Relaxed structures: amorphous In70Zn20Sn10 oxide

A learned potential made each cell by melting and quenching, and DFT then relaxed it at 0 K.

A cell of the glass, with its volume free (In28O58Sn4Zn8), relaxed in r2SCAN+rVV10:
98
Lattice="10.8651 0 0 0 10.8651 0 0 0 10.8651" pbc="T T T"
Sn 1.986 1.029 0.214
O 2.719 8.761 0.216
In 5.286 1.821 0.277
In 0.566 8.448 0.257
O 9.629 7.409 0.828
O 6.651 7.612 0.889
O 8.877 1.919 1.009
O 7.563 4.98 1.041
O 0.542 10.625 1.022
In 2.892 4.062 1.391
In 5.546 5.702 1.375
O 6.192 0.206 1.455
O 5.062 3.483 1.605
O 3.277 0.339 1.715
O 1.501 2.427 1.777
In 10.509 5.681 1.754
O 8.97 10.08 1.767
Zn 10.441 2.445 2.048
O 1.64 5.637 1.98
In 2.968 9.006 2.227
In 8.302 8.191 2.342
O 0.913 8.428 2.405
Zn 8.091 0.919 2.531
O 4.004 7.035 2.542
Sn 10.736 10.116 2.947
O 10.086 4.02 3.11
In 8.071 4.721 3.335
O 9.179 6.524 3.346
In 2.59 1.631 3.435
O 10.06 1.078 3.522
O 7.27 2.717 3.485
O 3.254 4.063 3.518
O 6.079 5.509 3.499
In 5.577 10.77 3.494
O 6.725 8.78 3.568
In 5.24 3.491 3.704
In 2.469 6.01 3.878
O 4.077 9.371 3.959
O 4.555 1.581 4.126
O 1.499 10.702 4.13
In 5.233 7.434 4.264
O 9.616 9.061 4.291
O 7.422 0.362 4.532
Zn 0.183 3.714 4.869
O 1.543 7.9 5.02
O 1.662 2.438 5.122
In 10.354 7.208 5.051
O 0.804 5.492 5.197
Zn 0.227 1.003 5.329
Sn 7.953 2.223 5.374
O 7.951 4.306 5.444
In 7.728 9.231 5.433
In 2.663 9.597 5.543
O 3.819 6.458 5.565
O 9.844 2.405 6.015
O 5.871 8.306 6.145
O 8.611 7.386 6.277
O 3.838 0.117 6.534
Zn 2.828 1.8 6.63
In 1.948 6.731 6.806
O 6.774 1.946 6.926
In 8.174 5.489 7.141
O 8.475 10.137 7.12
O 0.936 0.818 7.156
In 5.101 6.872 7.406
O 3.978 3.019 7.54
O 0.006 6.868 7.538
O 2.469 8.763 7.563
O 6.252 5.246 7.82
Zn 5.835 3.334 7.936
In 10.648 2.368 8.144
O 3.32 6.03 8.235
O 9.288 4.159 8.349
In 9.19 8.522 8.254
In 7.326 0.532 8.375
O 1.115 4.107 8.418
In 4.097 10.049 8.367
Zn 1.201 10.212 8.355
In 3.101 4.044 9.032
O 8.729 6.647 9.04
O 8.897 1.595 9.123
Sn 10.665 5.528 9.111
O 4.987 8.248 9.2
O 10.659 9.471 9.426
O 2.623 0.093 9.452
O 5.549 0.201 9.547
O 6.451 2.877 9.778
O 8.016 9.777 9.79
In 3.229 7.138 10.024
O 0.39 1.658 10.06
O 1.127 6.649 10.138
In 8.376 3.389 10.406
In 9.624 0.247 10.646
O 3.289 2.613 10.615
O 3.957 5.356 10.819
Zn 8.073 6.521 10.794
In 6.225 9.419 10.766
O 10.102 4.601 10.857

A cell of the glass, with its volume free (In28O58Sn4Zn8), relaxed in r2SCAN+rVV10:
98
Lattice="10.859 0 0 0 10.859 0 0 0 10.859" pbc="T T T"
O 8.364 2.197 0.128
Zn 2.131 3.556 0.077
In 4.819 4.847 0.23
In 10.108 5.905 0.304
O 4.815 2.789 0.437
O 3.177 8.736 0.455
Sn 10.245 2.466 0.994
In 5.266 8.954 1.017
In 7.753 0.342 1.081
Sn 2.723 6.883 1.052
O 4.824 6.822 1.333
O 2.959 4.795 1.421
O 0.77 6.745 1.44
O 8.371 6.657 1.409
O 0.857 10.253 1.489
O 1.38 2.489 1.573
O 9.741 4.228 1.744
In 2.669 0.5 1.763
O 6.261 4.644 1.794
O 7.138 9.371 2.19
In 5.606 2.779 2.433
O 9.537 1.222 2.461
O 4.463 10.069 2.6
O 6.843 1.189 2.739
In 8.12 4.997 2.871
Zn 5.163 6.015 3.037
O 3.754 2.066 3.05
O 2.764 7.338 3.057
In 2.276 3.831 3.19
In 8.352 7.96 3.176
In 0.061 10.717 3.392
In 0.615 7.193 3.487
O 10.185 8.822 3.485
O 2.107 10.723 3.836
O 6.847 6.5 3.895
In 6.212 10.369 3.919
O 9.566 6.216 3.994
O 7.02 3.553 4.092
In 3.348 9.034 4.115
In 8.479 2.005 4.209
O 4.099 4.804 4.154
O 1.307 5.386 4.444
O 1.479 2.454 4.5
In 3.22 1.298 5.022
O 7.492 8.899 5.018
O 10.052 0.648 5.158
O 4.654 7.651 5.239
O 7.265 0.732 5.313
Zn 5.554 4.102 5.305
O 1.803 8.111 5.347
O 4.55 10.491 5.336
O 9.611 3.385 5.37
In 3.028 6.238 5.378
In 10.387 5.305 5.759
Sn 6.662 7.188 5.812
Sn 0.276 2.216 6.092
Zn 8.737 10.236 6.15
O 4.618 2.598 6.189
O 5.913 5.467 6.643
O 8.438 6.217 6.711
O 2.092 1.344 6.851
Zn 4.579 9.437 6.945
In 6.239 1.402 6.959
O 0.994 3.963 6.955
O 9.875 8.992 7.078
Zn 3.068 3.338 7.233
In 1.094 8.68 7.195
O 3.262 5.434 7.315
O 0.395 6.595 7.399
O 6.104 8.201 7.526
O 7.79 0.086 7.817
O 10.448 1.647 7.853
O 3.264 8.453 7.995
O 7.317 2.768 8.134
In 7.384 4.799 8.064
O 5.037 0.182 8.204
In 9.424 7.355 8.251
In 4.584 6.771 8.449
In 1.514 5.274 8.593
In 1.422 1.249 8.909
O 1.121 9.968 8.874
In 8.846 1.435 9.086
In 6.802 9.712 9.12
O 2.87 2.887 9.184
O 5.905 5.458 9.466
O 8.605 5.808 9.499
Zn 2.87 9.473 9.631
In 4.627 1.39 9.87
O 3.096 6.09 9.973
O 10.472 7.746 10.016
O 0.484 4.426 10.203
O 6.095 8.09 10.152
O 8.668 10.197 10.321
O 10.768 1.199 10.385
O 2.898 0.463 10.497
In 10.714 9.727 10.626
Zn 7.203 6.623 10.715
O 5.944 10.824 10.811

A cell of the glass, with its volume free (In28O58Sn4Zn8), relaxed in r2SCAN+rVV10:
98
Lattice="10.92 0 0 0 10.92 0 0 0 10.92" pbc="T T T"
Sn 6.87 6.793 0.054
O 4.446 10.617 0.223
O 8.321 5.382 0.445
In 4.455 4.2 0.688
O 0.271 8.032 0.776
O 1.531 0.052 1.027
O 7.86 8.311 1.032
O 9.768 10.812 0.993
O 7.057 0.335 1.087
In 10.286 6.111 1.066
Sn 3.161 1.097 1.158
In 2.358 7.434 1.458
O 9.047 3.054 1.753
O 3.597 5.76 1.826
O 5.87 3.608 2.049
In 5.569 10.022 1.982
O 2.988 2.866 2.054
O 6.431 6.489 2.077
In 0.098 9.844 2.345
In 8.687 1.122 2.41
In 7.704 4.564 2.397
O 0.986 5.884 2.427
O 4.188 8.491 2.427
O 3.932 0.303 2.838
Zn 2.284 4.506 2.989
O 9.155 6.165 2.972
Sn 7.861 7.799 3.086
O 1.55 8.621 3.172
O 10.559 0.652 3.428
O 7.038 9.617 3.366
In 4.691 6.682 3.489
O 9.657 8.659 3.613
Zn 5.356 3.688 3.908
Zn 3.234 1.892 4.032
In 0.098 7.122 3.957
In 3.193 9.634 4.136
O 7.868 1.274 4.265
O 7.221 4.366 4.425
O 3.88 4.916 4.39
O 1.736 3.129 4.562
O 6.509 7.252 4.582
O 4.981 2.067 4.763
In 0.347 1.6 5.043
O 3.406 7.733 5.043
In 7.063 10.554 5.246
O 2.351 0.39 5.255
O 0.97 5.967 5.399
O 4.998 10.129 5.582
In 7.649 2.745 5.75
O 9.791 2.967 5.917
In 2.629 4.41 6.049
In 7.102 5.876 6.023
Zn 10.447 4.811 6.066
Zn 4.786 8.305 6.276
O 0.713 9.076 6.306
O 9.11 6.159 6.522
In 4.811 1.208 6.596
O 8.064 9.252 6.593
In 1.862 7.418 6.746
O 6.877 1.123 6.846
O 6.47 4.121 6.928
O 0.085 0.72 7.025
O 3.705 2.995 7.173
In 9.927 9.773 7.234
In 2.047 10.558 7.245
O 5.803 7.054 7.34
O 0.89 4.098 7.484
O 3.031 5.892 7.491
O 3.378 8.807 7.646
In 10.452 2.578 8.04
In 6.886 8.594 8.242
O 3.745 0.633 8.347
O 0.51 6.959 8.434
O 8.859 4.045 8.566
In 9.55 6.02 8.612
Zn 6.764 3.97 8.732
Sn 3.069 2.609 8.979
In 4.277 6.394 9.027
Zn 1.411 5.23 9.111
O 9.951 9.602 9.308
O 1.634 10.023 9.288
O 6.944 10.365 9.289
O 8.092 7.303 9.369
O 1.272 2.076 9.464
O 9.583 1.586 9.672
In 3.655 9.386 9.667
O 3.107 4.491 9.838
Zn 0.684 8.329 9.793
O 5.475 8.035 9.934
O 5.727 5.312 10.122
O 6.909 2.834 10.198
In 0.256 0.387 10.277
In 6.045 1.03 10.262
O 10.733 5.007 10.291
O 2.772 7.541 10.3
O 4.2 2.2 10.639
In 8.96 3.364 10.614
In 8.388 9.892 10.711

A cell of the glass, with its volume free (In28O58Sn4Zn8), relaxed in r2SCAN+rVV10:
98
Lattice="10.8259 0 0 0 10.8259 0 0 0 10.8259" pbc="T T T"
Zn 7.574 7.571 0.111
O 3.475 8.535 0.067
In 0.79 6.752 0.247
O 7.076 1.944 0.3
O 6.443 9.144 0.316
O 5.077 3.987 0.493
In 0.081 3.493 0.55
O 9.316 9.815 0.676
O 1.466 0.159 0.864
Zn 5.153 1.953 0.893
O 9.5 7.068 0.912
Sn 7.484 10.788 0.874
In 3.101 4.218 1.035
O 6.967 6.039 0.985
O 1.187 5.029 1.542
In 10.411 0.58 1.569
In 4.665 9.466 1.589
Zn 7.669 2.912 1.892
O 9.36 3.862 2.009
O 5.921 0.331 2.168
O 3.71 2.381 2.173
O 1.109 7.76 2.196
In 8.582 5.736 2.315
In 5.481 5.841 2.336
O 8.498 1.085 2.393
O 0.618 2.243 2.379
In 9.884 8.479 2.512
In 2.3 0.978 2.593
O 5.186 7.862 2.846
O 6.483 3.965 3.006
O 3.664 5.026 2.955
O 3.248 10.075 3.026
O 7.956 9.161 3.166
In 1.249 5.856 3.447
O 0.11 10.145 3.409
Zn 10.239 2.92 3.777
In 4.643 3.243 3.848
O 9.969 6.577 3.762
O 7.172 6.297 3.904
In 7.051 0.485 4.011
In 1.899 8.902 4.076
Sn 6.555 8.215 4.347
O 0.699 4.199 4.693
O 2.373 6.993 4.69
O 5.724 9.974 4.887
O 6.221 2.204 5.015
O 8.829 3.508 5.054
O 3.428 2.15 5.19
In 7.043 4.577 5.169
O 0.387 1.604 5.257
In 10.251 10.562 5.45
O 8.399 0.477 5.555
O 5.005 4.518 5.669
O 0.133 8.59 5.733
In 9.498 7.055 5.763
Sn 1.769 2.925 5.867
O 5.225 7.546 5.902
O 7.873 8.315 5.976
O 2.493 9.79 5.95
In 3.645 6.171 6.063
Zn 8.153 2.123 6.417
Zn 10.078 4.18 6.357
In 4.461 9.686 6.488
In 5.018 2.461 6.777
O 2.379 4.683 6.775
O 7.839 5.649 6.863
O 10.513 5.864 7.147
In 6.712 7.374 7.501
In 1.33 8.956 7.527
O 4.701 0.588 7.711
O 9.673 2.653 7.726
O 2.847 7.46 7.735
O 10.305 10.295 7.736
O 1.747 2.41 7.825
O 6.843 2.753 7.815
O 5.28 8.807 8.374
In 0.238 1.236 8.57
O 4.192 3.321 8.596
In 9.182 5.567 8.743
In 2.109 4.424 8.805
O 5.466 6.176 8.807
O 1.923 10.682 8.86
O 8.294 7.556 9.055
In 3.289 1.436 9.227
Zn 5.804 10.486 9.242
In 8.232 2.219 9.343
Sn 3.998 7.41 9.356
In 9.389 9.333 9.367
O 7.793 0.017 9.481
In 5.928 4.253 9.453
O 0.528 8.352 9.62
O 8.001 4.294 9.822
O 0.139 5.026 9.815
O 2.81 5.918 10.21
O 10.078 1.75 10.43
O 2.06 2.989 10.453
Zn 1.889 9.61 10.529
O 4.55 0.473 10.588

A cell of the glass, with its volume free (In28O58Sn4Zn8), relaxed in r2SCAN+rVV10:
98
Lattice="10.8948 0 0 0 10.8948 0 0 0 10.8948" pbc="T T T"
O 5.868 2.526 0.127
Zn 7.524 3.632 0.089
O 10.842 9.096 0.12
O 8.544 0.449 0.227
In 4.29 8.353 0.181
O 8.245 8.529 0.162
In 1.453 10.577 0.237
Sn 2.068 2.722 0.374
O 5.89 10.66 0.398
In 4.866 4.371 0.493
O 0.582 6.54 0.559
In 7.21 6.759 0.61
In 9.768 2.164 1.175
O 0.57 3.834 1.179
O 3.203 9.812 1.161
In 4.484 0.942 1.33
Sn 7.407 9.879 1.445
O 8.943 6.006 1.505
O 5.995 8.253 1.624
O 3.457 7.044 1.695
In 10.188 7.75 1.714
O 3.234 4.1 1.791
O 8.081 3.226 1.881
O 6.071 5.395 1.865
In 1.783 5.628 2.019
O 2.6 1.649 2.072
O 0.666 10.243 2.468
In 2.39 8.794 2.796
O 8.832 8.813 2.895
O 7.724 0.149 3.038
Zn 7.858 5.162 3.031
O 5.199 1.976 3.094
O 0.845 7.444 3.148
O 10.127 1.699 3.184
In 4.992 6.655 3.227
Zn 1.614 0.708 3.502
In 7.263 2.143 3.462
In 3.441 3.086 3.668
In 9.812 10.563 3.66
O 1.218 4.899 3.901
O 6.906 6.589 4.135
O 3.028 10.377 4.069
O 4.289 4.943 4.203
In 10.683 3.446 4.258
O 3.409 7.693 4.336
O 8.548 3.875 4.368
Zn 7.765 8.185 4.425
O 1.583 2.281 4.574
In 1.438 6.673 5.134
O 7.429 1.538 5.557
Sn 3.616 9.352 5.647
O 10.406 10.594 5.69
O 3.811 2.754 5.907
O 10.399 6.496 5.886
O 8.004 9.048 6.093
O 5.246 10.453 6.103
In 4.299 4.845 6.194
O 10.471 3.177 6.44
In 8.23 3.445 6.415
O 1.843 8.522 6.365
In 5.466 1.641 6.482
In 1.865 2.305 6.627
O 2.15 5.204 6.621
O 4.709 7.915 6.59
In 8.635 0.222 6.793
O 6.18 3.846 6.759
O 2.4 0.267 6.995
In 8.968 7.334 7.11
Zn 10.722 5.034 7.176
Sn 0.781 9.953 7.332
O 8.623 5.189 7.543
In 6.206 9.103 7.548
O 8.269 2.044 8.121
O 4.494 5.559 8.118
In 6.606 5.419 8.183
Zn 3.87 7.508 8.222
O 10.329 8.525 8.235
O 10.341 0.287 8.3
O 7.224 7.408 8.289
O 5.143 1.114 8.424
O 1.359 2.985 8.521
O 7.618 10.334 8.526
In 2.369 5.028 8.731
Zn 3.563 0.018 8.832
In 10.283 2.346 8.821
O 0.335 5.685 8.964
O 1.813 9.663 9.143
O 4.698 9.11 9.174
In 6.754 1.058 9.702
O 2.864 6.987 9.739
In 0.895 7.678 9.66
In 9.307 9.83 9.729
O 3.255 3.917 10.165
O 6.578 5.208 10.234
O 9.335 3.49 10.315
O 3.083 1.072 10.496
O 0.406 1.48 10.793
Zn 10.37 5.052 10.831

A cell of the glass, with its volume free (In28O58Sn4Zn8), relaxed in r2SCAN+rVV10:
98
Lattice="10.9146 0 0 0 10.9146 0 0 0 10.9146" pbc="T T T"
O 2.088 3.954 0.028
Sn 8.41 5.276 0.113
O 5.903 0.822 0.155
In 2.303 6.056 0.19
Zn 1.952 9.351 0.249
O 7.396 3.455 0.513
O 8.939 10.495 0.529
In 3.789 1.539 0.781
O 6.483 8.895 0.82
In 10.021 8.763 0.944
O 3.577 10.391 0.901
Sn 5.552 4.338 1.27
In 10.757 1.033 1.369
O 6.984 5.83 1.398
O 2.145 7.773 1.369
O 4.324 5.949 1.499
O 9.648 4.644 1.637
In 7.16 10.772 1.582
O 0.585 10.052 1.785
Zn 2.015 3.56 2.002
O 4.101 3.053 2.139
In 5.885 7.412 2.1
O 1.707 1.692 2.186
O 8.923 1.434 2.357
O 1.556 5.325 2.373
In 8.404 3.437 2.715
Zn 10.685 5.86 2.725
O 10.126 7.744 2.716
Zn 3.97 9.906 2.709
O 5.506 0.359 2.974
O 6.439 3.794 3.095
In 2.956 6.669 3.135
O 4.466 8.171 3.453
O 7.905 9.908 3.522
In 0.737 9.188 3.653
In 5.263 2.318 3.827
O 6.852 6.979 3.948
O 2.687 10.243 4.141
In 8.606 7.829 4.184
In 9.065 0.604 4.325
In 1.91 1.273 4.337
O 0.138 0.155 4.627
O 1.154 3.188 4.62
O 3.967 5.533 4.649
O 9.93 5.697 4.566
O 1.797 7.681 4.601
Zn 6.275 10.454 4.602
O 8.999 2.764 4.696
O 3.616 2.321 5.039
O 10.091 8.674 5.243
In 5.289 7.054 5.362
O 6.255 1.46 5.512
Sn 10.508 4.005 5.491
In 2.841 4.223 5.802
O 5.618 9.243 5.892
In 0.316 7.002 6.026
In 3.029 9.214 6.017
O 8.432 0.031 6.3
O 1.07 5.117 6.432
Zn 10.554 10.079 6.497
O 2.974 0.249 6.825
In 4.602 1.575 6.912
In 7.959 2.027 6.876
O 6.478 6.314 6.884
O 3.754 7.499 7.018
O 9.514 3.534 7.128
O 1.118 8.687 7.099
O 9.539 6.656 7.309
O 4.022 3.537 7.435
In 6.918 9.711 7.476
O 10.846 0.473 7.795
In 8.062 5.209 7.811
O 6.823 3.435 7.901
O 5.871 0.523 8.279
O 1.519 2.847 8.265
In 5.21 6.584 8.495
Zn 2.359 7.856 8.475
In 1.817 0.575 8.607
O 8.497 9.126 8.718
O 8.579 1.665 8.997
In 10.497 2.945 9.004
In 10.265 7.543 9.003
O 5.744 8.62 8.995
Sn 3.159 3.619 9.264
O 2.823 9.611 9.34
O 3.638 5.665 9.403
In 9.619 10.811 9.432
O 9.492 4.682 9.499
O 1.18 6.72 9.466
O 3.429 1.479 9.632
O 7.063 6.073 9.568
In 6.672 2.317 9.726
In 4.771 10.264 9.893
Zn 7.351 8.092 10.119
O 0.109 9.252 10.061
O 0.196 1.356 10.313
O 4.918 3.429 10.461
O 9.12 7.206 10.812
